Relaxed point defects in Li2In2BeMg3Te8 (P1)

Each is one defect in a periodic cell, named by the atoms that it adds and removes. Nearby atoms may have rearranged, and its site needn't be the most stable one. Unless it was free, the lattice is the bulk crystal's, which may come from another functional.

In in place of one Li atom (Be3In7Li5Mg9Te24, charge +2), loosely relaxed in r2SCAN+rVV10:
48
Lattice="0.0235 7.7078 -7.3126 8.9769 0.0228 -7.3177 -8.9575 -7.6948 -7.2698" pbc="T T T"
Te 0.044 -1.281 -19.227
In 0.026 1.277 -18.209
Te 6.762 5.27 -15.453
Te 0.238 -6.248 -15.428
Te 2.186 -2.803 -15.435
Te -2.171 -2.475 -15.445
Te 0.236 1.419 -15.429
Te 4.326 1.412 -15.434
In -4.565 -1.297 -14.702
Mg -2.231 2.568 -14.676
Be 2.215 2.635 -14.651
Mg -2.242 -5.136 -14.623
Li 0.096 -1.198 -14.637
Te 2.311 2.555 -12.192
Te 2.255 -5.117 -12.121
Te 0.034 -1.3 -11.918
Te -2.273 -5.164 -11.821
Te -4.486 -1.339 -11.81
Te 4.465 -1.219 -11.803
Te 6.72 2.51 -11.827
Te -2.191 2.561 -11.822
Te 4.484 6.439 -11.771
Mg 2.265 5.052 -10.95
Mg 6.757 5.131 -10.956
Li -4.53 -6.409 -10.908
Mg -6.794 -2.689 -10.903
Mg -2.146 -2.581 -10.861
Mg 2.262 -2.56 -10.895
In -4.521 1.294 -10.923
In 0.205 1.265 -10.898
Li 4.426 1.343 -10.937
Te -4.676 -6.307 -8.155
Te 4.294 1.387 -8.208
Te 2.178 4.885 -8.16
Te 2.188 -2.767 -8.142
Te -2.159 -2.465 -8.108
Te 0.26 1.43 -8.121
Li 0.098 6.507 -7.374
Be -6.684 -5.17 -7.346
In -4.569 -1.393 -7.254
Li 0.118 -1.178 -7.281
Mg -2.132 2.635 -7.266
Be 2.316 2.566 -7.318
In 4.379 -1.249 -7.236
Te 2.346 2.535 -4.848
Te 0.038 -1.3 -4.574
In 0.129 1.322 -3.657
Mg -2.235 -2.459 -3.567

In in place of one Mg atom (Be3In7Li6Mg8Te24, charge -1), relaxed in r2SCAN+rVV10:
48
Lattice="0.0235 7.7078 -7.3126 8.9769 0.0228 -7.3177 -8.9575 -7.6948 -7.2698" pbc="T T T"
Te 0.051 -1.234 -19.215
In 0.288 1.364 -18.219
Te 0.69 1.395 -15.485
Te 4.568 1.361 -15.483
Te -0.084 -6.13 -15.352
Te 2.169 -2.738 -15.448
Te -2.273 -2.299 -15.41
Te 6.837 5.269 -15.442
In -2.369 1.867 -14.841
In -4.746 -1.23 -14.596
Li 0.103 -1.127 -14.601
Be 2.599 2.578 -14.645
Mg -2.416 -4.922 -14.474
Te 2.404 -5.12 -12.203
Te 2.422 2.558 -12.144
Te 0.03 -1.266 -11.859
Te -4.499 -1.221 -11.794
Te 4.484 -1.233 -11.76
Te -2.171 2.596 -11.779
Te 6.742 2.587 -11.816
Te 4.49 6.453 -11.818
Te -2.171 -5.13 -11.696
Li -4.506 -6.367 -11.055
Mg 2.257 -2.639 -10.959
In 0.153 1.382 -10.969
Mg 2.259 5.067 -10.968
Mg -6.721 -2.592 -10.914
Li -4.42 1.349 -10.916
Li 4.497 1.33 -10.894
Mg 6.77 5.201 -10.915
Mg -2.228 -2.496 -10.816
Te -5.398 -6.524 -8.515
Te 2.286 -2.815 -8.16
Te 4.274 1.427 -8.152
Te 2.104 4.818 -8.185
Te -2.236 -2.705 -8.07
Te 0.267 1.296 -8.138
Li 0.12 6.588 -7.363
Be -6.938 -5.107 -7.321
Li 0.044 -1.358 -7.313
In 4.435 -1.26 -7.289
Be 2.215 2.52 -7.31
Mg -2.078 2.579 -7.281
In -4.507 -1.345 -7.25
Te 2.287 2.588 -4.838
Te 0.039 -1.223 -4.554
Mg -2.197 -2.53 -3.582
In 0.11 1.378 -3.557

In in place of one Be atom (Be2In7Li6Mg9Te24, charge +1), loosely relaxed in r2SCAN+rVV10:
48
Lattice="0.0235 7.7078 -7.3126 8.9769 0.0228 -7.3177 -8.9575 -7.6948 -7.2698" pbc="T T T"
Te 0.026 -1.241 -19.216
In 0.074 1.323 -18.168
Te -4.427 1.269 -15.572
Te 0.043 -6.415 -15.535
Te -2.105 -2.526 -15.462
Te 2.173 -2.499 -15.541
Te 4.321 1.474 -15.495
Te 6.77 5.284 -15.48
Te 0.255 1.465 -15.383
Mg -2.308 -5.148 -14.595
In -4.49 -1.403 -14.581
Be 2.307 2.606 -14.599
Li 0.02 -1.115 -14.541
Mg -2.15 2.634 -14.536
Te 2.362 2.535 -12.134
Te 0.03 -1.267 -11.856
Te 6.668 2.529 -11.875
Te -2.238 -5.156 -11.817
Te 2.378 -5.154 -11.847
Te -4.477 -1.283 -11.81
Te 4.471 -1.253 -11.774
Te -2.239 2.532 -11.778
Te 4.489 6.44 -11.779
Li -4.509 -6.398 -11.006
Mg -6.733 -2.631 -11.036
Mg 2.265 5.045 -10.97
Mg 6.764 5.134 -10.969
Mg -2.212 -2.55 -10.905
Mg 2.236 -2.55 -10.861
Li -4.404 1.218 -10.868
Li 4.441 1.294 -10.916
In 0.141 1.362 -10.936
Te 4.253 1.383 -8.189
Te 2.221 4.881 -8.176
Te 2.184 -2.773 -8.097
Te -2.235 -2.46 -8.14
Te 0.215 1.446 -8.133
Li 0.069 -1.186 -7.356
In -6.692 -5.12 -7.282
Mg -2.229 2.62 -7.335
Be 2.261 2.557 -7.317
Li 0.112 6.394 -7.335
In 4.381 -1.269 -7.25
In -4.521 -1.171 -7.226
Te 2.303 2.523 -4.835
Te 0.027 -1.338 -4.64
In 0.046 1.286 -3.785
Mg -2.223 -2.549 -3.611

In in place of one Be atom (Be2In7Li6Mg9Te24, charge -1), loosely relaxed in r2SCAN+rVV10:
48
Lattice="0.0235 7.7078 -7.3126 8.9769 0.0228 -7.3177 -8.9575 -7.6948 -7.2698" pbc="T T T"
Te 0.006 -1.239 -19.262
In 0.067 1.335 -18.101
Te 2.09 -2.427 -15.642
Te -4.408 1.297 -15.617
Te -1.992 -2.567 -15.506
Te 4.316 1.506 -15.475
Te 6.808 5.268 -15.476
Te 0.057 -6.465 -15.45
Te 0.242 1.443 -15.252
Mg -2.295 -5.154 -14.612
In -4.444 -1.43 -14.598
Be 2.299 2.607 -14.578
Mg -2.163 2.652 -14.552
Li 0.021 -1.12 -14.503
Te 2.369 2.542 -12.111
Te 2.351 -5.163 -11.9
Te 6.655 2.508 -11.885
Te -2.269 -5.154 -11.847
Te 0.026 -1.276 -11.839
Te -4.49 -1.241 -11.758
Te -2.277 2.54 -11.781
Te 4.493 6.443 -11.76
Te 4.469 -1.239 -11.708
Mg -6.75 -2.62 -11.091
Li -4.497 -6.39 -11.014
Mg 2.245 5.06 -10.973
Mg 6.784 5.113 -10.99
Mg -2.241 -2.559 -10.912
Mg 2.241 -2.583 -10.864
Li 4.443 1.298 -10.92
In 0.118 1.372 -10.929
Li -4.449 1.252 -10.843
Te -2.163 -2.455 -8.167
Te 4.253 1.38 -8.222
Te 2.177 4.847 -8.211
Te 2.155 -2.773 -8.096
Te 0.204 1.392 -8.108
Be 2.249 2.546 -7.356
In -6.662 -5.044 -7.341
In 4.392 -1.286 -7.256
Li 0.081 -1.205 -7.324
Mg -2.23 2.607 -7.335
Li 0.141 6.359 -7.328
In -4.541 -1.218 -7.229
Te 2.355 2.53 -4.88
Te 0.014 -1.307 -4.632
In 0.081 1.347 -3.713
Mg -2.223 -2.544 -3.602

In in place of one Mg atom (Be6In13Li12Mg17Te48, charge +1), relaxed in r2SCAN+rVV10:
96
Lattice="8.9677 -7.673 -7.3051 -8.9862 -7.7187 7.3303 -8.9432 -7.6829 -14.5698" pbc="T T T"
Te -2.258 -12.856 -19.104
In 0.07 -14.066 -18.189
Te -6.793 -18.207 -15.406
Te -4.681 -13.993 -15.435
Te 0.21 -13.946 -15.392
Te -6.771 -10.515 -15.425
Be -6.708 -20.521 -14.578
In -4.592 -16.684 -14.614
Li -8.874 -16.592 -14.61
Be 2.278 -12.85 -14.6
Be -6.712 -12.833 -14.576
Mg -2.251 -12.798 -14.567
Li -8.861 -8.902 -14.602
In -4.587 -8.993 -14.55
Te -6.634 -20.592 -12.067
Te -6.626 -12.848 -12.1
Te 2.327 -12.826 -12.132
Te -8.915 -8.991 -11.863
Te 0.038 -8.972 -11.871
Te -8.95 -16.663 -11.843
Te -4.486 -16.636 -11.761
Te -11.233 -12.893 -11.779
Te -2.27 -12.872 -11.787
Te -4.497 -8.95 -11.757
Mg -11.227 -17.978 -10.856
In -6.72 -18.05 -10.894
Li -4.534 -14.068 -10.865
In -8.845 -13.995 -10.882
In 0.115 -14.032 -10.917
Mg -11.18 -10.262 -10.897
Mg -6.702 -10.344 -10.9
Mg 2.24 -10.334 -10.909
Mg -2.218 -10.245 -10.905
Li -4.474 -6.416 -10.868
Te -4.671 -6.325 -8.15
Te -6.792 -18.2 -8.081
Te -11.179 -17.867 -8.097
Te -13.66 -14.029 -8.107
Te -8.762 -13.967 -8.082
Te -4.691 -13.991 -8.14
Te 0.196 -13.955 -8.107
Te -6.78 -10.519 -8.116
Te 2.174 -10.511 -8.127
Te -11.158 -10.173 -8.114
Te -2.207 -10.152 -8.135
Te 0.204 -6.261 -8.116
Li -8.916 -16.586 -7.263
Mg -11.23 -12.828 -7.259
Be -6.713 -12.834 -7.261
Mg -2.25 -12.797 -7.265
Be 2.251 -12.833 -7.286
In 4.368 -8.982 -7.266
Li -8.864 -8.913 -7.284
Li 0.087 -8.897 -7.3
Mg -2.247 -5.126 -7.271
In -4.544 -16.639 -7.215
In -4.585 -9 -7.237
Te -6.648 -12.859 -4.792
Te 2.317 -12.856 -4.811
Te 2.324 -5.155 -4.826
Te -8.944 -8.978 -4.555
Te 0.022 -8.975 -4.565
Te -11.236 -12.892 -4.476
Te -2.283 -12.868 -4.478
Te 4.457 -8.958 -4.467
Te -2.274 -5.172 -4.489
Te -4.527 -16.662 -4.431
Te -4.518 -8.959 -4.447
In -8.859 -14.07 -3.596
Li -4.543 -14.1 -3.576
In 0.093 -14.051 -3.623
Mg -6.732 -10.355 -3.608
Mg -11.155 -10.294 -3.576
Mg 2.229 -10.347 -3.646
Mg -2.232 -10.246 -3.604
Li -4.536 -6.403 -3.595
In 0.104 -6.353 -3.637
Li 4.421 -6.403 -3.611
Mg -2.213 -2.553 -3.615
Te -4.701 -6.328 -0.855
Te -4.711 -14.03 -0.838
Te 0.186 -13.969 -0.803
Te -6.802 -10.535 -0.821
Te -11.181 -10.189 -0.814
Te -2.227 -10.167 -0.826
Te 0.184 -6.275 -0.822
Te -2.217 -2.468 -0.843
Be -6.726 -12.855 0.03
Mg -2.283 -12.828 -0.001
In -4.616 -9.002 0.04
Li -8.882 -8.918 0.014
Mg -2.274 -5.125 -0.008
Te -8.95 -8.997 2.749
Te -4.517 -8.97 2.838
Mg -6.741 -10.367 3.681
Li -4.557 -6.424 3.717

Mg in place of one Li atom (Be6In12Li11Mg19Te48, charge +1), relaxed in r2SCAN+rVV10:
96
Lattice="8.9677 -7.673 -7.3051 -8.9862 -7.7187 7.3303 -8.9432 -7.6829 -14.5698" pbc="T T T"
Te -2.265 -12.837 -19.1
In 0.055 -14.059 -18.188
Te -6.782 -18.205 -15.408
Te -4.682 -14 -15.444
Te 0.209 -13.944 -15.39
Te -6.785 -10.516 -15.422
Be -6.714 -20.524 -14.583
Li -8.875 -16.589 -14.585
Be -6.701 -12.838 -14.571
Mg -2.262 -12.805 -14.576
Be 2.246 -12.795 -14.591
In -4.585 -8.989 -14.636
Li -8.871 -8.893 -14.603
In -4.595 -16.674 -14.546
Te -6.709 -20.51 -12.079
Te -6.631 -12.853 -12.096
Te 2.328 -12.839 -12.126
Te -8.927 -8.984 -11.866
Te 0.042 -8.973 -11.883
Te -8.943 -16.671 -11.85
Te -11.234 -12.87 -11.769
Te -2.266 -12.87 -11.791
Te -4.494 -9.012 -11.789
Te -4.508 -16.643 -11.748
Mg -6.734 -17.977 -10.872
Mg -11.196 -17.936 -10.879
In -8.86 -14.051 -10.912
Li -4.529 -14.092 -10.878
In 0.115 -14.042 -10.917
Mg -6.755 -10.37 -10.895
Mg -11.193 -10.25 -10.895
Mg -2.175 -10.269 -10.892
Mg 2.259 -10.338 -10.924
Mg -4.515 -6.395 -10.921
Te -6.787 -18.202 -8.1
Te -11.169 -17.868 -8.098
Te -13.656 -14.015 -8.114
Te -8.764 -13.969 -8.097
Te -4.687 -14.006 -8.142
Te 0.198 -13.954 -8.108
Te -6.794 -10.526 -8.112
Te 2.18 -10.51 -8.14
Te -11.171 -10.158 -8.117
Te -2.19 -10.157 -8.131
Te -4.668 -6.325 -8.122
Te 0.211 -6.265 -8.103
Li -8.881 -16.597 -7.283
Be -6.711 -12.853 -7.273
Mg -11.218 -12.816 -7.321
Mg -2.256 -12.819 -7.268
Be 2.252 -12.829 -7.287
In 4.368 -8.979 -7.266
Li -8.878 -8.909 -7.286
Li 0.103 -8.902 -7.297
Mg -2.207 -5.079 -7.261
In -4.595 -16.673 -7.22
In -4.583 -9.057 -7.235
Te -6.652 -12.853 -4.798
Te 2.312 -12.848 -4.813
Te 2.32 -5.153 -4.828
Te -8.928 -8.988 -4.559
Te 0.023 -8.973 -4.57
Te -11.194 -12.852 -4.495
Te -2.287 -12.864 -4.484
Te -4.511 -8.95 -4.454
Te 4.447 -8.947 -4.473
Te -2.277 -5.172 -4.492
Te -4.521 -16.652 -4.432
In -8.817 -14.1 -3.572
Li -4.542 -14.099 -3.578
In 0.09 -14.046 -3.628
Mg -6.725 -10.35 -3.597
Mg 2.23 -10.343 -3.636
Mg -11.19 -10.205 -3.574
Mg -2.224 -10.247 -3.602
Li -4.536 -6.397 -3.583
In 0.104 -6.354 -3.632
Li 4.42 -6.397 -3.613
Mg -2.219 -2.547 -3.614
Te -4.708 -14.025 -0.842
Te 0.18 -13.967 -0.811
Te -6.798 -10.53 -0.816
Te -11.185 -10.167 -0.813
Te -2.227 -10.163 -0.83
Te -4.7 -6.326 -0.85
Te 0.188 -6.269 -0.819
Te -2.219 -2.472 -0.843
Be -6.715 -12.848 0.031
Mg -2.284 -12.82 0.004
Li -8.881 -8.916 0.015
Mg -2.273 -5.125 0.008
In -4.608 -8.999 0.052
Te -8.957 -8.994 2.747
Te -4.532 -8.972 2.851
Mg -6.753 -10.368 3.677
Li -4.554 -6.417 3.704

Li in place of one Be atom (Be5In12Li13Mg18Te48, charge -1), relaxed in r2SCAN+rVV10:
96
Lattice="8.9677 -7.673 -7.3051 -8.9862 -7.7187 7.3303 -8.9432 -7.6829 -14.5698" pbc="T T T"
Te -2.235 -12.863 -19.101
In 0.15 -14.018 -18.182
Te -6.81 -18.012 -15.476
Te -4.648 -13.949 -15.452
Te 0.23 -13.995 -15.361
Te -6.728 -10.48 -15.424
Li -6.669 -20.558 -14.609
In -4.606 -16.638 -14.583
Li -8.891 -16.536 -14.581
Be -6.677 -12.801 -14.59
Mg -2.213 -12.835 -14.562
Be 2.266 -12.824 -14.583
In -4.481 -8.998 -14.595
Li -8.88 -8.932 -14.592
Te -6.634 -12.846 -12.109
Te 2.336 -12.844 -12.105
Te -6.615 -20.555 -11.92
Te 0.049 -8.964 -11.871
Te -8.923 -16.676 -11.841
Te -4.508 -16.64 -11.774
Te -11.212 -12.861 -11.802
Te -2.259 -12.867 -11.773
Te -8.92 -8.969 -11.844
Te -4.479 -8.965 -11.791
Mg -11.173 -17.966 -10.888
Mg -6.71 -18.045 -10.872
In -8.853 -14.056 -10.919
Li -4.53 -14.102 -10.899
In 0.116 -14.05 -10.924
Mg -6.706 -10.335 -10.938
Mg 2.257 -10.335 -10.931
Mg -11.167 -10.248 -10.887
Mg -2.214 -10.236 -10.924
Li -4.493 -6.424 -10.864
Te -13.421 -14.139 -8.231
Te -4.67 -14.023 -8.161
Te -2.204 -10.152 -8.153
Te -6.786 -18.206 -8.074
Te -11.104 -17.935 -8.113
Te -8.709 -13.972 -8.106
Te 0.2 -13.965 -8.114
Te -6.754 -10.523 -8.137
Te 2.189 -10.519 -8.145
Te -11.18 -10.17 -8.117
Te -4.672 -6.323 -8.132
Te 0.188 -6.266 -8.13
Li -8.874 -16.598 -7.277
Mg -11.168 -12.846 -7.285
Be -6.677 -12.843 -7.29
Mg -2.254 -12.807 -7.317
Be 2.248 -12.838 -7.272
In 4.378 -8.979 -7.289
Li -8.871 -8.95 -7.29
Li 0.094 -8.903 -7.342
Mg -2.256 -5.115 -7.287
In -4.59 -16.689 -7.232
In -4.58 -8.995 -7.243
Te -6.64 -12.87 -4.81
Te 2.272 -12.852 -4.801
Te 2.321 -5.159 -4.833
Te -8.933 -9.002 -4.551
Te 0.009 -8.966 -4.624
Te -11.235 -12.887 -4.485
Te -2.305 -12.864 -4.546
Te 4.468 -8.952 -4.499
Te -2.275 -5.179 -4.502
Te -4.508 -16.66 -4.438
Te -4.506 -8.973 -4.448
In -8.869 -14.055 -3.615
Li -4.532 -14.102 -3.593
In 0.035 -14.087 -3.635
Mg -6.724 -10.37 -3.622
Mg -11.211 -10.262 -3.614
Mg -2.215 -10.262 -3.618
Mg 2.228 -10.309 -3.647
Li -4.528 -6.418 -3.591
In 0.102 -6.365 -3.643
Li 4.444 -6.395 -3.621
Mg -2.199 -2.555 -3.642
Te 0.006 -14.079 -0.886
Te -4.751 -14.025 -0.864
Te -4.709 -6.348 -0.853
Te -2.228 -2.502 -0.872
Te -6.798 -10.542 -0.835
Te -11.189 -10.188 -0.835
Te -2.217 -10.181 -0.845
Te 0.197 -6.231 -0.838
Be -6.749 -12.861 0.024
Mg -2.311 -12.856 -0.003
In -4.599 -9.028 0.035
Li -8.889 -8.932 -0.029
Mg -2.277 -5.138 -0.013
Te -8.941 -9.026 2.687
Te -4.516 -8.998 2.826
Li -4.526 -6.435 3.644
Mg -6.742 -10.368 3.687

Li in place of one Mg atom (Be6In12Li13Mg17Te48, charge -1), relaxed in r2SCAN+rVV10:
96
Lattice="8.9677 -7.673 -7.3051 -8.9862 -7.7187 7.3303 -8.9432 -7.6829 -14.5698" pbc="T T T"
Te -2.253 -12.837 -19.081
Li -4.511 -14.077 -18.166
In 0.128 -14.027 -18.22
Te -6.777 -18.199 -15.396
Te -4.683 -14.002 -15.428
Te 0.211 -13.936 -15.404
Te -6.766 -10.51 -15.415
Be -6.71 -20.539 -14.569
In -4.532 -16.695 -14.554
Li -8.86 -16.589 -14.566
Be -6.696 -12.826 -14.567
Mg -2.259 -12.789 -14.586
Be 2.266 -12.81 -14.589
Li -8.852 -8.897 -14.584
Te -6.648 -20.54 -12.081
Te -6.643 -12.841 -12.095
Te 2.33 -12.835 -12.109
Te 0.047 -8.95 -11.866
Te -8.934 -16.653 -11.834
Te -11.212 -12.868 -11.773
Te -2.266 -12.85 -11.789
Te -8.932 -8.975 -11.849
Te -4.499 -8.946 -11.755
Te -4.504 -16.639 -11.746
Mg -6.724 -18.026 -10.905
Mg -11.176 -17.93 -10.861
Li -4.533 -14.087 -10.884
In 0.102 -14.041 -10.927
Mg -6.711 -10.338 -10.912
Mg 2.242 -10.322 -10.935
Mg -2.212 -10.22 -10.92
Li -4.493 -6.38 -10.902
Li -13.482 -14.086 -10.83
In -8.837 -14.042 -10.835
Mg -11.174 -10.256 -10.829
Te -6.799 -18.204 -8.104
Te -11.193 -17.85 -8.091
Te -13.665 -13.988 -8.111
Te -4.659 -14.002 -8.138
Te -8.762 -13.922 -8.058
Te 0.201 -13.95 -8.11
Te -6.778 -10.517 -8.115
Te 2.182 -10.505 -8.139
Te -11.156 -10.214 -8.092
Te -2.204 -10.146 -8.136
Te -4.678 -6.307 -8.148
Te 0.213 -6.259 -8.122
Li -8.889 -16.557 -7.285
Be -6.705 -12.854 -7.281
Li -11.232 -12.841 -7.272
Mg -2.253 -12.8 -7.275
Be 2.252 -12.826 -7.285
In -4.597 -8.983 -7.26
In 4.375 -8.976 -7.26
Li -8.903 -8.917 -7.297
Li 0.092 -8.89 -7.307
Mg -2.242 -5.105 -7.313
In -4.602 -16.676 -7.245
In -13.579 -16.632 -7.234
Te -6.646 -12.868 -4.796
Te 2.318 -12.844 -4.811
Te 2.327 -5.144 -4.819
Te 0.034 -8.97 -4.568
Te -11.256 -12.874 -4.516
Te -2.278 -12.863 -4.482
Te -8.943 -8.988 -4.546
Te -4.51 -8.954 -4.457
Te 4.46 -8.95 -4.47
Te -2.268 -5.167 -4.511
Te -4.518 -16.654 -4.443
Li -4.545 -14.098 -3.578
In -8.916 -14.026 -3.62
In 0.099 -14.041 -3.605
Mg -6.73 -10.362 -3.624
Mg -11.207 -10.304 -3.608
Mg 2.244 -10.341 -3.607
Mg -2.228 -10.238 -3.609
Li -4.528 -6.4 -3.593
In 0.103 -6.347 -3.629
Mg -2.217 -2.547 -3.624
Te -4.692 -6.32 -0.851
Te -2.212 -2.465 -0.851
Te -4.709 -14.019 -0.835
Te 0.15 -13.964 -0.796
Te -6.797 -10.527 -0.823
Te -11.185 -10.164 -0.818
Te -2.222 -10.156 -0.834
Te 0.187 -6.27 -0.821
Be -6.732 -12.851 0.035
Mg -2.287 -12.812 0.032
Li -8.891 -8.916 0.012
Mg -2.26 -5.118 0.028
In -4.607 -8.995 0.056
Te -8.947 -8.987 2.751
Te -4.522 -8.961 2.848
Mg -6.737 -10.357 3.706

Mg in place of one In atom (Be6In11Li12Mg19Te48, charge -1), relaxed in r2SCAN+rVV10:
96
Lattice="8.9677 -7.673 -7.3051 -8.9862 -7.7187 7.3303 -8.9432 -7.6829 -14.5698" pbc="T T T"
Te -2.252 -12.852 -19.097
In 0.128 -14.03 -18.221
Li -4.511 -14.077 -18.141
Te -6.734 -18.218 -15.404
Te -4.685 -14.016 -15.43
Te 0.202 -13.942 -15.407
Te -6.78 -10.484 -15.416
Be -6.727 -20.51 -14.581
Li -8.8 -16.627 -14.593
Be -6.656 -12.823 -14.596
Mg -2.309 -12.821 -14.615
Be 2.258 -12.821 -14.593
In -4.572 -8.974 -14.564
Li -8.873 -8.914 -14.584
Mg -4.579 -16.671 -14.542
Te -6.659 -20.538 -12.09
Te -6.634 -12.842 -12.103
Te 2.327 -12.844 -12.114
Te -8.931 -8.98 -11.857
Te 0.042 -8.967 -11.868
Te -8.932 -16.678 -11.841
Te -4.503 -16.643 -11.776
Te -11.223 -12.869 -11.78
Te -2.268 -12.858 -11.803
Te -4.497 -8.955 -11.761
Mg -11.177 -17.952 -10.871
Mg -6.678 -18.014 -10.92
Li -13.485 -14.099 -10.857
In -8.849 -14.056 -10.912
Li -4.529 -14.126 -10.895
In 0.098 -14.046 -10.935
Mg -6.72 -10.345 -10.919
Mg 2.257 -10.334 -10.938
Mg -2.219 -10.245 -10.918
Li -4.523 -6.391 -10.908
Mg -11.169 -10.257 -10.833
Te -4.68 -6.317 -8.154
Te -6.792 -18.222 -8.116
Te -11.171 -17.863 -8.097
Te -13.655 -14.021 -8.114
Te -8.759 -13.978 -8.095
Te -4.685 -14.006 -8.141
Te 0.195 -13.958 -8.115
Te -6.774 -10.517 -8.12
Te 2.188 -10.512 -8.147
Te -2.198 -10.156 -8.138
Te -11.185 -10.149 -8.107
Te 0.207 -6.261 -8.126
In -4.597 -16.694 -7.266
Li -8.877 -16.608 -7.279
Mg -11.215 -12.764 -7.295
Be -6.712 -12.844 -7.277
Mg -2.261 -12.81 -7.278
Be 2.251 -12.835 -7.291
In -4.584 -8.995 -7.256
In 4.375 -8.982 -7.256
Li -8.901 -8.928 -7.308
Li 0.098 -8.9 -7.313
Mg -2.25 -5.113 -7.288
Te -6.646 -12.864 -4.797
Te 2.316 -12.844 -4.819
Te 2.329 -5.156 -4.83
Te -8.94 -8.998 -4.554
Te 0.044 -8.978 -4.582
Te -4.517 -16.661 -4.463
Te -11.243 -12.875 -4.487
Te -2.274 -12.869 -4.488
Te -4.503 -8.97 -4.458
Te 4.459 -8.956 -4.471
Te -2.263 -5.178 -4.498
In -8.88 -14.054 -3.615
Li -4.538 -14.109 -3.586
In 0.105 -14.05 -3.613
Mg -6.73 -10.355 -3.616
Mg 2.243 -10.351 -3.572
Mg -11.241 -10.237 -3.602
Mg -2.21 -10.245 -3.612
Li -4.529 -6.411 -3.598
In 0.114 -6.363 -3.625
Mg -2.217 -2.55 -3.634
Te -4.694 -6.333 -0.856
Te -2.221 -2.481 -0.861
Te -4.7 -14.026 -0.845
Te 0.171 -14.011 -0.799
Te -6.79 -10.534 -0.823
Te -11.171 -10.185 -0.814
Te -2.205 -10.161 -0.837
Te 0.205 -6.273 -0.817
Be -6.722 -12.857 0.027
Mg -2.263 -12.822 0.019
In -4.593 -9.011 0.049
Li -8.882 -8.923 0.009
Mg -2.254 -5.134 0.007
Te -8.942 -8.998 2.742
Te -4.518 -8.978 2.845
Mg -6.736 -10.372 3.697
